Relaxed structures: Os(0001) on Sc2O3(110) (bixbyite structure)

The metal film is strained to fit the substrate, and the learned potential PET-MAD placed it. DFT then relaxed the substrate's upper half and the film's two nearest planes, with the rest of the film rigid.

The substrate's slab alone (96 O and 64 Sc atoms), relaxed in r2SCAN+rVV10:
160
Lattice="5.6656 8.0123 0 -11.3311 8.0123 0 0 0 32.0218" pbc="T T F"
O -3.72 6.732 5.508
O -5.975 9.213 5.5
O 2.523 9.213 5.5
O -6.553 14.744 5.508
Sc 1.056 5.086 5.617
O -8.065 7.026 5.58
O 0.433 7.026 5.58
Sc -1.777 13.098 5.617
O 2.112 3.327 5.669
O -0.721 11.339 5.669
O -0.839 4.728 5.83
Sc -1.653 6.725 5.796
Sc -7.3 10.675 5.793
Sc 1.199 10.674 5.793
O -3.671 12.741 5.83
Sc -4.486 14.737 5.796
O -10.475 8.684 5.874
O -1.977 8.684 5.874
Sc -4.054 8.734 5.96
Sc 4.444 8.734 5.96
O -3.653 3.979 7
Sc -6.903 7.855 7.01
Sc 1.595 7.855 7.01
O -6.486 11.991 7
Sc 1.361 2.012 7.245
O -6.36 5.746 7.156
O 2.139 5.746 7.156
Sc -1.472 10.024 7.245
O -0.69 2.316 7.304
Sc -4.261 5.977 7.326
O -3.523 10.328 7.304
Sc -7.094 13.989 7.326
O -7.857 9.677 7.42
O 0.641 9.677 7.42
Sc -1.625 4.112 7.621
Sc -4.458 12.124 7.621
O -2.196 6.198 7.683
O -4.843 7.965 7.674
O 3.655 7.965 7.674
O -5.028 14.211 7.683
O -7.677 7.304 8.915
O 0.821 7.304 8.915
O -10.514 8.743 8.933
O -2.015 8.743 8.933
Sc -7.31 11.159 8.887
Sc 1.189 11.159 8.887
O 1.894 3.238 8.996
O -0.939 11.25 8.996
Sc -1.202 1.279 9.107
Sc -6.884 5.287 9.134
Sc 1.614 5.287 9.134
Sc -4.035 9.291 9.107
O -0.41 4.862 9.195
O -3.243 12.874 9.195
O -2.437 3.002 9.269
O -4.722 5.174 9.267
O -5.269 11.015 9.269
O -7.555 13.187 9.267
Sc -9.705 6.878 9.362
Sc -1.206 6.878 9.362
O -4.995 8.108 10.507
O 3.503 8.108 10.507
Sc -9.721 9.876 10.559
Sc -1.223 9.876 10.559
O -7.57 10.054 10.587
O 0.928 10.054 10.587
Sc -1.422 4.009 10.836
O -2.42 5.863 10.77
Sc -7.082 8.01 10.808
Sc 1.416 8.01 10.808
Sc -4.255 12.021 10.836
O -5.253 13.876 10.77
O -0.412 2.149 10.91
O -3.245 10.161 10.91
O -6.601 5.97 11.083
O 1.897 5.97 11.083
Sc -4.452 6.153 11.085
Sc 4.046 6.153 11.085
O -9.168 7.912 11.157
O -0.669 7.912 11.157
Sc -1.623 1.147 12.319
Sc -4.455 9.16 12.319
O 1.894 2.821 12.402
O -0.41 4.99 12.41
O -0.939 10.833 12.402
O -3.242 13.002 12.41
O -2.429 3.14 12.473
O -5.262 11.152 12.473
Sc -1.62 6.715 12.57
Sc -7.292 10.733 12.59
Sc 1.207 10.733 12.59
Sc -4.453 14.728 12.57
O -4.739 4.774 12.662
O -3.655 7.283 12.732
O 4.844 7.283 12.732
O -6.488 8.734 12.72
O 2.011 8.734 12.72
O -7.571 12.787 12.662
Sc -6.884 4.873 12.848
Sc 1.614 4.873 12.848
O -0.678 1.776 14.045
O -9.3 7.996 13.977
O -0.802 7.995 13.977
O -3.51 9.788 14.045
Sc -1.214 3.85 14.051
Sc -4.047 11.862 14.051
Sc 1.414 2.002 14.259
Sc -4.259 6.008 14.293
Sc 4.239 6.008 14.293
O -6.333 6.34 14.259
O 2.166 6.34 14.259
Sc -1.419 10.014 14.259
O -2.172 5.66 14.366
O -5.005 13.672 14.366
Sc -7.302 8.164 14.513
Sc 1.196 8.164 14.513
O -7.841 10.243 14.574
O 0.657 10.243 14.574
O 0.822 4.009 14.651
O -2.011 12.021 14.651
Sc -1.652 7.105 15.805
Sc -4.485 15.118 15.805
O -2.044 3.248 15.867
O -4.857 4.715 15.919
O -3.761 7.242 15.9
O 4.737 7.241 15.9
O -4.877 11.261 15.867
O -7.69 12.728 15.919
Sc -1.217 1.267 16.063
Sc -6.862 5.294 16.142
Sc 1.636 5.294 16.142
O -10.402 9.21 16.133
O -1.903 9.21 16.133
Sc -4.05 9.279 16.063
O -8.081 7.011 16.218
O 0.417 7.011 16.218
O -6.116 8.893 16.156
O 2.382 8.893 16.156
Sc -6.947 10.852 16.459
Sc 1.552 10.852 16.459
O 0.706 4.085 17.477
Sc -4.012 5.781 17.463
O -1.918 5.99 17.459
O -2.127 12.097 17.477
Sc -6.845 13.793 17.463
O -4.751 14.003 17.459
Sc -1.465 3.984 17.646
Sc -7.094 7.987 17.609
Sc 1.405 7.986 17.609
Sc -4.298 11.996 17.646
Sc 1.151 2.216 17.805
O -5.894 6.429 17.837
O 2.604 6.429 17.837
O -8.177 9.72 17.816
O 0.322 9.72 17.816
Sc -1.681 10.229 17.805
O -0.845 1.958 17.983
O -3.678 9.97 17.983
O -3.442 3.921 18.063
O -6.275 11.934 18.063

The strained film alone (80 Os atoms), relaxed in r2SCAN+rVV10:
80
Lattice="5.6656 8.0123 0 -11.3311 8.0123 0 0 0 32.0218" pbc="T T F"
Os -1.179 1.871 20.476
Os 1.37 3.073 20.476
Os -3.446 3.474 20.476
Os -0.896 4.675 20.476
Os -5.712 5.076 20.476
Os 1.653 5.877 20.476
Os -3.162 6.278 20.476
Os -7.978 6.679 20.476
Os 4.203 7.079 20.476
Os -0.613 7.48 20.476
Os -5.429 7.88 20.476
Os -10.244 8.281 20.476
Os 1.937 8.682 20.476
Os -2.879 9.082 20.476
Os -7.695 9.483 20.476
Os -0.33 10.284 20.476
Os -5.145 10.685 20.476
Os -2.596 11.887 20.476
Os -7.412 12.287 20.476
Os -4.862 13.489 20.476
Os -0.52 0.4 22.523
Os -2.786 2.002 22.523
Os -0.237 3.204 22.523
Os -5.053 3.605 22.523
Os 2.313 4.406 22.523
Os -2.503 4.807 22.523
Os -7.319 5.207 22.523
Os 0.046 6.009 22.523
Os -4.769 6.409 22.523
Os -9.585 6.81 22.523
Os 2.596 7.21 22.523
Os -2.22 7.611 22.523
Os -7.036 8.012 22.523
Os 0.33 8.813 22.523
Os -4.486 9.213 22.523
Os -9.302 9.614 22.523
Os -1.937 10.415 22.523
Os -6.752 10.816 22.523
Os -4.203 12.018 22.523
Os -6.469 13.62 22.523
Os -1.173 1.879 24.63
Os 1.376 3.081 24.63
Os -3.44 3.481 24.63
Os -0.89 4.683 24.63
Os -5.706 5.084 24.63
Os 1.659 5.885 24.63
Os -3.156 6.285 24.63
Os -7.972 6.686 24.63
Os 4.209 7.087 24.63
Os -0.607 7.487 24.63
Os -5.422 7.888 24.63
Os -10.238 8.289 24.63
Os 1.943 8.689 24.63
Os -2.873 9.09 24.63
Os -7.689 9.49 24.63
Os -0.323 10.292 24.63
Os -5.139 10.692 24.63
Os -2.59 11.894 24.63
Os -7.405 12.295 24.63
Os -4.856 13.497 24.63
Os -0.512 0.41 26.786
Os -2.779 2.012 26.786
Os -0.229 3.214 26.786
Os -5.045 3.615 26.786
Os 2.32 4.416 26.786
Os -2.495 4.817 26.786
Os -7.311 5.217 26.786
Os 0.054 6.018 26.786
Os -4.761 6.419 26.786
Os -9.577 6.82 26.786
Os 2.604 7.22 26.786
Os -2.212 7.621 26.786
Os -7.028 8.022 26.786
Os 0.338 8.823 26.786
Os -4.478 9.223 26.786
Os -9.294 9.624 26.786
Os -1.929 10.425 26.786
Os -6.744 10.826 26.786
Os -4.195 12.028 26.786
Os -6.461 13.63 26.786
